Relaxed structures from a DFT study of these cases:
- tetrakis(dimethylamido)hafnium adsorbed on a full inhibitor layer of (dimethylamino)trimethylsilane (bound by SiMe3(NMe2) → SiC5H14N* + ½ H2; 2.0 per nm²), less one molecule per cell, on bare Mo(110)
- the reaction [C5H14NSi]* + Hf(NMe2)4 → NMe2* + [C5H14NSi]Hf(NMe2)3* (Hf(NMe2)4 = tetrakis(dimethylamido)hafnium) at a full inhibitor layer of (dimethylamino)trimethylsilane (bound by SiMe3(NMe2) → SiC5H14N* + ½ H2; 2.0 per nm²) on bare Mo(110)
- the reaction Hf(NMe2)4 → C8H23HfN4* + H* (by C-H scission; Hf(NMe2)4 = tetrakis(dimethylamido)hafnium) at a full inhibitor layer of (dimethylamino)trimethylsilane (bound by SiMe3(NMe2) → SiC5H14N* + ½ H2; 2.0 per nm²), less one molecule per cell, on bare Mo(110)
- the reaction Hf(NMe2)4 → Hf(NMe2)3* + NMe2* (Hf(NMe2)4 = tetrakis(dimethylamido)hafnium) at a full inhibitor layer of (dimethylamino)trimethylsilane (bound by SiMe3(NMe2) → SiC5H14N* + ½ H2; 2.0 per nm²) on bare Mo(110)
- the reaction Hf(NMe2)4 → C8H23HfN4* + H* (by C-H scission; Hf(NMe2)4 = tetrakis(dimethylamido)hafnium) at a full inhibitor layer of (dimethylamino)trimethylsilane (bound by SiMe3(NMe2) → SiC5H14N* + ½ H2; 2.0 per nm²) on bare Mo(110)
- tetrakis(dimethylamido)hafnium adsorbed on a full inhibitor layer of (dimethylamino)trimethylsilane (bound by SiMe3(NMe2) → SiC5H14N* + ½ H2; 2.0 per nm²) on bare Mo(110)

They can include metastable forms and reference structures, such as a clean host or a free molecule. Learned potentials proposed many of the starting structures, and made any amorphous part.

A slab (C23H66HfMo88N7Si3), relaxed in r2SCAN+rVV10 with the first 44 atoms held:
188
Lattice="12.9631 0 0 -6.1003 11.8623 0 0 0 30" pbc="T T F"
Mo 6.482 0 6
Mo 9.15 0.539 6
Mo 11.819 1.078 6
Mo 1.525 1.618 6
Mo 4.194 2.157 6
Mo 6.863 2.696 6
Mo 9.532 3.235 6
Mo -0.762 3.774 6
Mo 1.906 4.314 6
Mo 4.575 4.853 6
Mo 7.244 5.392 6
Mo -3.05 5.931 6
Mo -0.381 6.47 6
Mo 2.288 7.01 6
Mo 4.957 7.549 6
Mo 7.625 8.088 6
Mo -2.669 8.627 6
Mo 0 9.166 6
Mo 2.669 9.706 6
Mo 5.338 10.245 6
Mo -4.957 10.784 6
Mo -2.288 11.323 6
Mo 0 0 8.223
Mo 2.669 0.539 8.223
Mo 5.338 1.078 8.223
Mo 8.007 1.618 8.223
Mo 10.676 2.157 8.223
Mo 0.381 2.696 8.223
Mo 3.05 3.235 8.223
Mo 5.719 3.774 8.223
Mo 8.388 4.314 8.223
Mo -1.906 4.853 8.223
Mo 0.763 5.392 8.223
Mo 3.431 5.931 8.223
Mo 6.1 6.47 8.223
Mo 8.769 7.01 8.223
Mo -1.525 7.549 8.223
Mo 1.144 8.088 8.223
Mo 3.813 8.627 8.223
Mo 6.482 9.166 8.223
Mo -3.813 9.706 8.223
Mo -1.144 10.245 8.223
Mo 1.525 10.784 8.223
Mo 4.194 11.323 8.223
Mo 6.858 2.71 10.443
Mo -0.764 3.775 10.447
Mo 1.912 4.282 10.441
Mo 2.273 7.009 10.44
Mo -2.691 8.635 10.42
Mo 5.354 10.25 10.44
Mo -2.282 11.325 10.448
Mo 6.495 0.011 10.476
Mo 9.147 0.54 10.454
Mo 11.825 1.087 10.463
Mo 1.531 1.622 10.476
Mo 4.201 2.138 10.472
Mo 9.538 3.249 10.467
Mo 4.582 4.859 10.458
Mo 7.241 5.382 10.452
Mo -3.051 5.939 10.476
Mo -0.398 6.453 10.466
Mo 4.963 7.56 10.461
Mo 7.613 8.075 10.465
Mo -0.009 9.159 10.476
Mo 2.666 9.715 10.465
Mo -4.959 10.793 10.463
Mo 8.812 7.002 12.546
Mo 3.748 8.631 12.535
Mo 5.341 1.092 12.589
Mo 8.051 1.598 12.631
Mo 10.754 2.201 12.566
Mo 3.041 3.305 12.607
Mo 5.711 3.815 12.598
Mo 8.359 4.287 12.594
Mo 0.728 5.415 12.555
Mo 3.427 5.956 12.569
Mo -1.483 7.523 12.643
Mo 1.155 8.136 12.648
Mo -3.8 9.667 12.563
Mo -1.116 10.218 12.553
Mo 4.188 11.359 12.612
Mo 6.849 11.848 12.589
Mo 2.678 0.469 12.678
Mo 0.464 2.67 12.699
Mo -1.959 4.794 12.745
Mo 6.04 6.511 12.68
Mo 6.502 9.172 12.67
Mo 1.51 10.79 12.689
C 0.028 6.886 14.374
C 2.543 11.822 14.437
H 8.698 1.1 14.538
H 0.784 6.022 14.484
N 6.127 7.909 14.472
C 1.711 3.087 14.617
H 2.815 3.379 14.645
H 3.629 11.523 14.604
H 5.056 0.319 14.819
H 0.639 7.71 14.83
H 3.995 8.182 14.753
H 8.187 7.812 14.883
N 2.961 0.479 15.076
H 1.299 3.97 15.124
H 4.467 1.978 15.153
H 8.911 4.068 15.192
N -2.1 4.866 15.158
H 8.985 5.837 15.16
H -2.519 10.335 15.202
H 12.751 0.145 15.289
H 10.797 2.766 15.29
C 4.946 8.002 15.288
H -0.152 10.079 15.342
H -4.267 10.572 15.34
C 4.325 0.923 15.398
C 7.216 7.766 15.398
H -0.557 3.454 15.489
C 9.453 4.948 15.573
H -2.912 8.116 15.568
C -3.295 10.982 15.624
C -1.603 3.6 15.73
Si -1.165 6.337 15.695
Si 1.759 1.634 15.759
H 4.712 7.02 15.788
H 6.762 1.885 15.919
H 7.198 6.774 15.926
H 5.026 8.843 16.03
C 0.208 0.687 16.143
H 7.243 8.609 16.14
Si 1.758 11.496 16.116
H 4.662 11.605 16.247
C 0.4 10.209 16.278
C -2.314 7.657 16.354
H 4.56 0.763 16.458
H -0.561 1.373 16.501
H 0.847 9.241 16.524
C 7.269 1.32 16.707
H 9.362 4.956 16.672
H -3.194 10.976 16.724
H -1.743 3.572 16.822
H 5.713 4.831 16.762
H -1.693 8.441 16.798
H -5.699 11.831 16.946
H 8.157 1.9 16.987
H 7.296 4.099 16.979
H 0.596 5.088 17.02
H 2.385 7.149 16.997
H -2.963 7.253 17.139
H -0.311 10.473 17.067
C -0.206 5.801 17.227
N 2.962 10.952 17.282
C 4.284 11.534 17.264
H 3.299 2.787 17.387
H 3.287 8.616 17.421
C 2.395 2.177 17.455
C 6.462 4.552 17.523
H 6.617 1.269 17.583
H 10.421 0.682 17.712
H 0.246 6.688 17.679
Hf 5.868 7.317 17.732
C 2.936 7.651 17.805
H 4.988 10.908 17.831
H 1.624 2.782 17.945
H -0.865 5.357 17.98
H 2.606 1.329 18.116
H 8.353 8.815 18.059
H 6.005 3.778 18.153
H 2.92 5.018 18.26
N 6.881 5.708 18.307
N 4.022 6.818 18.303
H 2.222 7.878 18.609
C 2.474 10.855 18.648
H -5.157 10.356 18.734
H 1.48 10.405 18.677
H 8.764 4.949 18.883
C 3.521 5.623 18.95
C 7.814 9.269 18.898
N 6.465 8.738 19.019
H 2.418 11.839 19.145
H 3.141 10.227 19.25
H 4.344 5.012 19.321
C 7.856 5.388 19.321
H 2.877 5.884 19.8
H -4.562 9.072 19.805
H 8.137 6.288 19.869
H 7.457 4.657 20.037
H 5.676 10.383 20.088
C 5.78 9.292 20.17
H 4.786 8.856 20.263
H 6.337 9.084 21.094

A slab (C15H42Mo88N3Si3), relaxed in r2SCAN+rVV10 with the first 44 atoms held:
151
Lattice="12.9631 0 0 -6.1003 11.8623 0 0 0 25" pbc="T T F"
Mo 6.482 0 6
Mo 9.15 0.539 6
Mo 11.819 1.078 6
Mo 1.525 1.618 6
Mo 4.194 2.157 6
Mo 6.863 2.696 6
Mo 9.532 3.235 6
Mo -0.762 3.774 6
Mo 1.906 4.314 6
Mo 4.575 4.853 6
Mo 7.244 5.392 6
Mo -3.05 5.931 6
Mo -0.381 6.47 6
Mo 2.288 7.01 6
Mo 4.957 7.549 6
Mo 7.625 8.088 6
Mo -2.669 8.627 6
Mo 0 9.166 6
Mo 2.669 9.706 6
Mo 5.338 10.245 6
Mo -4.957 10.784 6
Mo -2.288 11.323 6
Mo 0 0 8.223
Mo 2.669 0.539 8.223
Mo 5.338 1.078 8.223
Mo 8.007 1.618 8.223
Mo 10.676 2.157 8.223
Mo 0.381 2.696 8.223
Mo 3.05 3.235 8.223
Mo 5.719 3.774 8.223
Mo 8.388 4.314 8.223
Mo -1.906 4.853 8.223
Mo 0.763 5.392 8.223
Mo 3.431 5.931 8.223
Mo 6.1 6.47 8.223
Mo 8.769 7.01 8.223
Mo -1.525 7.549 8.223
Mo 1.144 8.088 8.223
Mo 3.813 8.627 8.223
Mo 6.482 9.166 8.223
Mo -3.813 9.706 8.223
Mo -1.144 10.245 8.223
Mo 1.525 10.784 8.223
Mo 4.194 11.323 8.223
Mo -0.765 3.778 10.447
Mo 1.911 4.289 10.441
Mo -2.695 8.634 10.43
Mo 6.496 0.004 10.468
Mo 9.15 0.541 10.45
Mo 11.83 1.094 10.453
Mo 1.533 1.627 10.47
Mo 4.2 2.135 10.47
Mo 6.861 2.699 10.458
Mo 9.542 3.251 10.47
Mo 4.57 4.851 10.457
Mo 7.235 5.393 10.456
Mo -3.054 5.939 10.474
Mo -0.399 6.452 10.461
Mo 2.294 7.025 10.47
Mo 4.95 7.551 10.453
Mo 7.624 8.085 10.46
Mo -0.009 9.163 10.469
Mo 2.67 9.712 10.474
Mo 5.342 10.218 10.451
Mo -4.951 10.802 10.463
Mo -2.282 11.32 10.455
Mo 0.718 5.422 12.549
Mo 0.006 0.023 12.574
Mo 5.347 1.087 12.601
Mo 8.027 1.607 12.63
Mo 10.747 2.215 12.568
Mo 3.031 3.298 12.604
Mo 5.703 3.78 12.592
Mo 8.364 4.283 12.591
Mo 3.45 5.975 12.58
Mo 6.1 6.468 12.576
Mo 8.767 7.015 12.585
Mo -1.512 7.521 12.624
Mo 1.155 8.149 12.628
Mo 6.474 9.173 12.584
Mo -3.801 9.675 12.571
Mo -1.121 10.22 12.554
Mo 4.202 11.387 12.559
Mo 2.681 0.483 12.685
Mo 0.452 2.683 12.691
Mo 1.535 10.764 12.654
Mo -1.988 4.814 12.752
Mo 3.763 8.622 12.758
C -0.026 6.891 14.32
C 2.706 11.663 14.407
H 9.927 0.07 14.463
H 0.708 6.013 14.465
C 1.681 3.086 14.611
H 2.782 3.383 14.652
H 0.586 7.713 14.766
H 5.042 0.303 14.873
H 8.381 0.728 14.86
N 2.941 0.489 15.083
H 1.253 3.965 15.111
H 12.546 0.386 15.201
H 4.467 1.977 15.168
H 8.782 4.239 15.164
N -2.186 4.946 15.162
H 8.924 6.008 15.196
H 5.832 8.411 15.17
N 3.79 8.95 15.191
H 5.54 10.161 15.199
H -2.518 10.352 15.198
H 10.64 2.852 15.345
H -4.272 10.558 15.311
C 4.309 0.928 15.428
H 0.322 9.598 15.437
H -0.685 3.488 15.495
C 9.361 5.083 15.571
H 4.089 6.893 15.55
H 2.395 7.389 15.572
H -3.078 8.071 15.598
C 5.196 9.202 15.591
C -3.312 10.983 15.614
Si -1.213 6.397 15.679
Si 2.707 10.334 15.716
Si 1.711 1.632 15.76
C -1.722 3.674 15.755
C 3.401 7.685 15.86
C 0.117 0.717 16.099
C -2.331 7.743 16.322
C 0.998 9.807 16.267
H 4.523 0.784 16.496
H -0.556 1.388 16.641
H -1.704 8.605 16.57
H 9.261 5.055 16.666
H 5.313 9.192 16.683
H -3.231 10.963 16.712
H -5.803 11.714 16.743
H -1.839 3.675 16.849
H 0.586 10.661 16.816
H 0.565 5.102 16.916
H 3.451 7.785 16.956
H 1.016 8.958 16.956
H 4.465 11.498 17.09
C -0.17 5.873 17.156
H -2.831 7.422 17.24
C 3.485 11.054 17.273
H 3.208 2.79 17.416
C 2.308 2.174 17.463
H 0.382 6.747 17.515
H 2.829 11.847 17.647
H 1.525 2.776 17.935
H -0.779 5.511 17.989
H 2.507 1.33 18.129
H 3.592 10.317 18.074

A slab (C15H42Mo88N3Si3), relaxed in r2SCAN+rVV10 with the first 44 atoms held:
151
Lattice="12.9631 0 0 -6.1003 11.8623 0 0 0 25" pbc="T T F"
Mo 6.482 0 6
Mo 9.15 0.539 6
Mo 11.819 1.078 6
Mo 1.525 1.618 6
Mo 4.194 2.157 6
Mo 6.863 2.696 6
Mo 9.532 3.235 6
Mo -0.762 3.774 6
Mo 1.906 4.314 6
Mo 4.575 4.853 6
Mo 7.244 5.392 6
Mo -3.05 5.931 6
Mo -0.381 6.47 6
Mo 2.288 7.01 6
Mo 4.957 7.549 6
Mo 7.625 8.088 6
Mo -2.669 8.627 6
Mo 0 9.166 6
Mo 2.669 9.706 6
Mo 5.338 10.245 6
Mo -4.957 10.784 6
Mo -2.288 11.323 6
Mo 0 0 8.223
Mo 2.669 0.539 8.223
Mo 5.338 1.078 8.223
Mo 8.007 1.618 8.223
Mo 10.676 2.157 8.223
Mo 0.381 2.696 8.223
Mo 3.05 3.235 8.223
Mo 5.719 3.774 8.223
Mo 8.388 4.314 8.223
Mo -1.906 4.853 8.223
Mo 0.763 5.392 8.223
Mo 3.431 5.931 8.223
Mo 6.1 6.47 8.223
Mo 8.769 7.01 8.223
Mo -1.525 7.549 8.223
Mo 1.144 8.088 8.223
Mo 3.813 8.627 8.223
Mo 6.482 9.166 8.223
Mo -3.813 9.706 8.223
Mo -1.144 10.245 8.223
Mo 1.525 10.784 8.223
Mo 4.194 11.323 8.223
Mo 6.456 0.002 10.44
Mo -0.773 3.782 10.439
Mo 7.253 5.382 10.444
Mo 4.96 7.506 10.44
Mo 2.666 9.718 10.444
Mo 9.145 0.535 10.452
Mo 11.821 1.089 10.452
Mo 1.519 1.621 10.46
Mo 4.185 2.138 10.459
Mo 6.857 2.701 10.461
Mo 9.539 3.234 10.453
Mo 1.927 4.324 10.466
Mo 4.565 4.854 10.459
Mo 9.909 5.936 10.467
Mo -0.377 6.472 10.47
Mo 2.297 7.022 10.475
Mo 7.637 8.104 10.472
Mo -2.671 8.635 10.451
Mo 0.003 9.163 10.477
Mo 5.344 10.231 10.462
Mo -4.947 10.805 10.475
Mo -2.283 11.284 10.458
Mo 5.354 1.081 12.604
Mo 7.997 1.629 12.551
Mo 10.688 2.177 12.609
Mo 0.406 2.671 12.581
Mo 3.063 3.248 12.622
Mo 5.702 3.744 12.555
Mo 8.392 4.318 12.616
Mo -1.907 4.825 12.641
Mo 0.744 5.428 12.615
Mo 6.099 6.472 12.568
Mo 8.759 6.996 12.55
Mo -1.506 7.494 12.613
Mo 1.128 8.072 12.644
Mo 6.479 9.152 12.568
Mo -1.122 10.246 12.579
Mo 1.538 10.789 12.622
Mo 4.178 11.353 12.596
Mo 2.67 0.527 12.684
Mo 3.801 8.645 12.687
Mo 6.787 11.79 12.672
Mo 3.417 5.913 12.768
Mo -3.803 9.696 12.759
C 1.994 2.139 14.113
C 3.16 10.269 14.147
H 0.919 2.197 14.485
C -0.992 5.741 14.463
H 0.13 5.657 14.626
H 2.109 10.297 14.57
H 8.581 4.695 14.718
H -1.18 6.838 14.661
H 6.065 11.767 14.715
H 10.802 2.299 14.754
H 5.793 6.532 14.909
H 0.67 8.096 14.891
Si -4.22 11.469 14.92
H 2.556 2.359 15.024
N 3.739 5.979 15.045
Si 3.281 7.788 14.989
N -3.9 9.643 15.033
H 3.765 10.595 15.003
H 5.477 4.782 15.165
H 7.072 8.964 15.197
H -1.839 10.049 15.309
C 5.145 5.796 15.421
H -2.29 8.342 15.398
C 6.917 11.719 15.441
H 1.921 5.044 15.539
H 8.299 7.726 15.459
C 1.485 7.932 15.626
C 8.054 8.781 15.644
H 9.355 1.863 15.712
C 10.278 2.442 15.743
C -2.604 9.353 15.664
C 8.702 4.292 15.769
H 7.956 3.509 15.908
H 3.36 4.077 15.852
C 2.946 5.089 15.895
H 0.001 0.804 15.984
N 10.024 3.821 16.058
Si -1.596 4.946 16.098
H 6.621 10.92 16.125
H 0.326 3.333 16.184
H 1.183 7.06 16.211
H 1.436 8.808 16.28
H 3.838 0.34 16.36
H 8.442 5.151 16.395
H 5.306 8.495 16.371
C 2.759 0.232 16.491
H 10.962 1.984 16.463
H 5.297 5.953 16.498
C 4.229 8.418 16.52
H 7.991 8.947 16.731
H 2.354 1.205 16.777
H -2.672 9.43 16.757
H 3.859 9.402 16.812
C -0.195 3.989 16.885
H 2.964 5.423 16.943
H -3.019 6.826 16.97
H 0.541 4.679 17.302
C -2.12 6.296 17.283
H -3.52 11.411 17.327
H -1.328 7.04 17.398
H 4.055 7.744 17.367
H -0.578 3.382 17.709
H -2.318 5.853 18.263

A slab (C23H66HfMo88N7Si3), relaxed in r2SCAN+rVV10 with the first 44 atoms held:
188
Lattice="12.9631 0 0 -6.1003 11.8623 0 0 0 30" pbc="T T F"
Mo 6.482 0 6
Mo 9.15 0.539 6
Mo 11.819 1.078 6
Mo 1.525 1.618 6
Mo 4.194 2.157 6
Mo 6.863 2.696 6
Mo 9.532 3.235 6
Mo -0.762 3.774 6
Mo 1.906 4.314 6
Mo 4.575 4.853 6
Mo 7.244 5.392 6
Mo -3.05 5.931 6
Mo -0.381 6.47 6
Mo 2.288 7.01 6
Mo 4.957 7.549 6
Mo 7.625 8.088 6
Mo -2.669 8.627 6
Mo 0 9.166 6
Mo 2.669 9.706 6
Mo 5.338 10.245 6
Mo -4.957 10.784 6
Mo -2.288 11.323 6
Mo 0 0 8.223
Mo 2.669 0.539 8.223
Mo 5.338 1.078 8.223
Mo 8.007 1.618 8.223
Mo 10.676 2.157 8.223
Mo 0.381 2.696 8.223
Mo 3.05 3.235 8.223
Mo 5.719 3.774 8.223
Mo 8.388 4.314 8.223
Mo -1.906 4.853 8.223
Mo 0.763 5.392 8.223
Mo 3.431 5.931 8.223
Mo 6.1 6.47 8.223
Mo 8.769 7.01 8.223
Mo -1.525 7.549 8.223
Mo 1.144 8.088 8.223
Mo 3.813 8.627 8.223
Mo 6.482 9.166 8.223
Mo -3.813 9.706 8.223
Mo -1.144 10.245 8.223
Mo 1.525 10.784 8.223
Mo 4.194 11.323 8.223
Mo 4.573 4.848 10.449
Mo 7.251 5.393 10.434
Mo 4.968 7.529 10.434
Mo 7.627 8.087 10.442
Mo -2.681 8.642 10.442
Mo 6.479 0.022 10.465
Mo 9.157 0.532 10.458
Mo 11.818 1.079 10.456
Mo 1.53 1.614 10.472
Mo 4.167 2.129 10.5
Mo 6.85 2.68 10.47
Mo 9.536 3.226 10.461
Mo -0.772 3.782 10.458
Mo 1.909 4.3 10.461
Mo -3.04 5.94 10.459
Mo -0.387 6.464 10.453
Mo 2.304 7 10.468
Mo -0.008 9.168 10.454
Mo 2.676 9.707 10.457
Mo 5.329 10.227 10.46
Mo -4.932 10.801 10.469
Mo -2.276 11.333 10.48
Mo 10.668 2.15 12.602
Mo 0.374 2.63 12.621
Mo 3.057 3.253 12.602
Mo 5.706 3.813 12.556
Mo 8.424 4.358 12.553
Mo 0.74 5.437 12.59
Mo 3.408 5.954 12.622
Mo 6.094 6.494 12.56
Mo 8.758 6.99 12.579
Mo -1.506 7.522 12.606
Mo 1.158 8.095 12.578
Mo 6.479 9.162 12.577
Mo -3.814 9.686 12.555
Mo -1.107 10.238 12.578
Mo 1.557 10.715 12.582
Mo 4.232 11.349 12.648
Mo 6.816 11.824 12.564
Mo 5.38 1.05 12.72
Mo 7.979 1.682 12.687
Mo -1.905 4.845 12.701
Mo 3.805 8.649 12.663
Mo 2.69 0.547 12.864
C 1.972 2.331 14.416
C -0.917 5.983 14.432
C 3.278 10.097 14.375
N 6.647 1.581 14.489
H -1.017 7.132 14.511
H 0.927 2.788 14.559
H 6.394 3.735 14.596
H 0.222 5.857 14.56
H 2.211 10.418 14.561
H 2.632 3.192 14.731
H 3.884 11.017 14.668
H 8.807 5.249 14.947
H 4.158 5.846 14.926
H -3.913 9.344 15.107
H 0.73 11.441 15.135
C 6.345 2.813 15.217
H 10.28 3.14 15.185
H -1.725 10.256 15.192
H 6.197 7.143 15.28
H 7.621 10.374 15.3
N -3.492 11.41 15.271
H 4.615 0.128 15.438
C 6.981 0.589 15.52
C -4.307 10.241 15.617
H 12.473 0.638 15.703
H 5.361 2.773 15.701
H 2.646 6.351 15.725
H 1.111 8.214 15.68
C -2.117 11.148 15.704
H 8.026 0.695 15.848
Si 1.968 1.119 15.815
C 3.726 6.292 15.856
H 7.099 3.003 15.998
Si 3.435 9.071 15.971
C 8.863 5.371 16.052
N 4.305 7.58 16.136
Si -1.345 5.634 16.206
H 8.886 6.448 16.233
C 5.742 7.508 16.223
C 10.118 3.273 16.266
H 0.385 3.883 16.331
H 6.339 0.705 16.408
H 6.176 8.489 16.427
C 0.242 0.863 16.485
H 9.168 2.798 16.52
H 7.949 4.935 16.48
H -2.312 7.91 16.537
C 1.677 8.681 16.494
N 10.077 4.718 16.611
H 3.951 5.572 16.661
H -4.271 10.047 16.702
H 10.931 2.788 16.808
H 1.149 9.601 16.761
H -2.063 10.969 16.791
H 5.21 10.583 16.867
H -0.07 1.784 16.985
H 4.043 1.906 17.011
C 0.04 4.675 16.999
H 6.045 6.818 17.029
H 0.883 5.356 17.147
C -1.655 7.25 17.112
H 0.222 0.065 17.232
H -0.699 7.772 17.207
C 4.231 10.241 17.21
C 2.994 1.741 17.262
H 3.608 11.134 17.322
H 1.667 8.013 17.36
H 2.579 2.695 17.601
H 8.466 8.036 17.696
H -0.222 4.244 17.965
H 2.957 1.042 18.103
H -2.063 7.16 18.127
H 4.351 9.773 18.191
H 7.587 1.534 18.255
H 5.931 3.296 18.376
Hf 9.349 4.952 18.685
H 9.249 1.833 18.757
C 8.237 7.993 18.76
N 7.962 3.5 18.92
H 7.178 8.258 18.88
C 8.208 2.071 18.984
C 6.552 3.791 19.136
H 6.362 4.864 19.073
N 8.513 6.678 19.29
H -4.127 8.766 19.264
H 11.121 2.538 19.439
H -0.342 3.321 19.938
N -2.033 4.591 19.895
H 7.98 1.666 19.98
C -1.427 3.292 20.114
H 6.212 3.436 20.12
H -0.33 5.719 20.431
H -1.871 6.578 20.568
C -1.389 5.609 20.705
C 8.117 6.549 20.684
H 7.037 6.706 20.814
H 11.381 2.94 21.143
H 8.345 5.544 21.066
H 8.646 7.267 21.326
H -1.428 5.357 21.775

A slab (C23H66HfMo88N7Si3), relaxed in r2SCAN+rVV10 with the first 44 atoms held:
188
Lattice="12.9631 0 0 -6.1003 11.8623 0 0 0 30" pbc="T T F"
Mo 6.482 0 6
Mo 9.15 0.539 6
Mo 11.819 1.078 6
Mo 1.525 1.618 6
Mo 4.194 2.157 6
Mo 6.863 2.696 6
Mo 9.532 3.235 6
Mo -0.762 3.774 6
Mo 1.906 4.314 6
Mo 4.575 4.853 6
Mo 7.244 5.392 6
Mo -3.05 5.931 6
Mo -0.381 6.47 6
Mo 2.288 7.01 6
Mo 4.957 7.549 6
Mo 7.625 8.088 6
Mo -2.669 8.627 6
Mo 0 9.166 6
Mo 2.669 9.706 6
Mo 5.338 10.245 6
Mo -4.957 10.784 6
Mo -2.288 11.323 6
Mo 0 0 8.223
Mo 2.669 0.539 8.223
Mo 5.338 1.078 8.223
Mo 8.007 1.618 8.223
Mo 10.676 2.157 8.223
Mo 0.381 2.696 8.223
Mo 3.05 3.235 8.223
Mo 5.719 3.774 8.223
Mo 8.388 4.314 8.223
Mo -1.906 4.853 8.223
Mo 0.763 5.392 8.223
Mo 3.431 5.931 8.223
Mo 6.1 6.47 8.223
Mo 8.769 7.01 8.223
Mo -1.525 7.549 8.223
Mo 1.144 8.088 8.223
Mo 3.813 8.627 8.223
Mo 6.482 9.166 8.223
Mo -3.813 9.706 8.223
Mo -1.144 10.245 8.223
Mo 1.525 10.784 8.223
Mo 4.194 11.323 8.223
Mo 9.157 0.555 10.436
Mo 7.246 5.397 10.442
Mo 7.636 8.079 10.447
Mo -2.682 8.636 10.444
Mo 6.485 0.018 10.468
Mo 11.814 1.083 10.456
Mo 1.531 1.618 10.461
Mo 4.164 2.131 10.495
Mo 6.85 2.686 10.466
Mo 9.535 3.232 10.46
Mo -0.77 3.783 10.456
Mo 1.913 4.296 10.454
Mo 4.578 4.851 10.451
Mo -3.042 5.939 10.467
Mo -0.39 6.463 10.453
Mo 2.292 7.002 10.456
Mo 4.961 7.554 10.462
Mo -0.011 9.163 10.452
Mo 2.673 9.715 10.454
Mo 5.336 10.239 10.453
Mo -4.936 10.791 10.477
Mo -2.278 11.333 10.484
Mo 1.53 10.765 12.541
Mo 0.012 0.011 12.551
Mo 10.685 2.138 12.594
Mo 0.384 2.636 12.619
Mo 3.073 3.268 12.607
Mo 5.712 3.808 12.565
Mo 8.41 4.334 12.568
Mo 0.758 5.437 12.581
Mo 3.421 5.957 12.603
Mo 6.087 6.466 12.583
Mo 8.745 6.994 12.588
Mo -1.498 7.52 12.601
Mo 1.197 8.14 12.587
Mo 6.436 9.186 12.634
Mo -3.835 9.677 12.572
Mo -1.138 10.22 12.565
Mo 4.237 11.303 12.619
Mo 5.401 1.039 12.715
Mo 7.999 1.676 12.671
Mo -1.902 4.844 12.694
Mo 3.805 8.608 12.662
Mo 2.708 0.548 12.877
C 1.967 2.372 14.409
C -0.857 5.941 14.408
C 4.698 9.66 14.434
N 6.802 1.278 14.479
H 0.276 5.773 14.541
H -0.911 7.093 14.484
H 0.917 2.809 14.567
H 4.519 10.772 14.624
H 2.623 3.241 14.715
H 5.809 9.553 14.658
H 1.164 11.056 14.721
H 6.303 3.3 14.932
H -3.602 9.429 14.984
H 9.968 3.137 15.088
H 8.893 5.38 15.139
H -1.48 10.483 15.171
C 7.288 0.151 15.275
H -5.097 10.347 15.275
N -3.326 11.505 15.256
C 6.594 2.366 15.429
H 2.078 7.415 15.421
H 4.735 0.363 15.458
H 8.316 0.329 15.616
H 12.563 0.516 15.634
H 5.42 5.762 15.643
C -4.049 10.267 15.553
H 1.553 9.061 15.742
C -1.94 11.334 15.697
Si 2.019 1.158 15.799
H 7.509 2.57 16.005
H 7.058 7.592 15.989
Si 4.011 8.896 16.031
C 10.284 3.195 16.145
H 3.735 6.044 16.057
H -2.395 7.839 16.149
C 2.243 8.279 16.071
H 5.808 2.105 16.156
H 11.3 2.812 16.222
C 8.912 5.208 16.231
Si -1.322 5.644 16.189
H 0.56 11.832 16.164
C 0.306 0.771 16.432
H 0.583 4.092 16.384
C 4.756 6.208 16.403
H 8.079 4.544 16.466
N 10.206 4.592 16.645
N 5.026 7.614 16.6
H -3.966 9.998 16.62
H 9.598 2.538 16.709
H 8.777 6.165 16.737
C 6.424 7.878 16.847
H -1.889 11.129 16.779
H -0.072 1.659 16.945
H 3.95 2.265 16.948
C -1.805 7.305 16.901
H 6.591 8.941 17.043
C 0.116 4.814 17.061
H -0.903 7.899 17.075
H 1.992 8.009 17.105
H 3.386 11.069 17.054
C 2.977 1.872 17.249
H -5.771 11.817 17.159
H 0.878 5.564 17.29
H 4.888 5.65 17.344
C 4.089 10.273 17.32
H 5.08 10.729 17.382
H 2.405 2.708 17.662
H 6.777 7.326 17.733
H -2.383 7.261 17.825
H 6.231 3.781 17.874
H -0.137 4.284 17.985
H 3.134 1.144 18.05
H 10.343 1.164 18.349
H 3.817 9.898 18.311
H 6.979 1.499 18.416
H 7.132 5.164 18.493
C 6.823 4.14 18.726
Hf 9.814 4.053 18.797
H 12.002 0.922 18.869
N 7.965 3.279 18.982
C 11.032 1.324 19.181
C 7.533 1.923 19.266
H 8.382 1.273 19.478
N 11.139 2.732 19.536
H 6.158 4.189 19.6
H -0.956 5.866 19.565
N 9.929 5.715 19.926
H -1.749 7.397 19.918
H 10.678 0.723 20.03
H 6.866 1.901 20.138
H 0.202 2.635 20.12
C -1.741 6.329 20.172
H 8.774 7.447 20.293
C -0.778 2.932 20.521
H 7.916 5.909 20.505
C 8.875 6.41 20.64
H -0.718 3.975 20.828
H -1.45 6.24 21.228
H -0.962 2.327 21.419
H 9.087 6.441 21.717
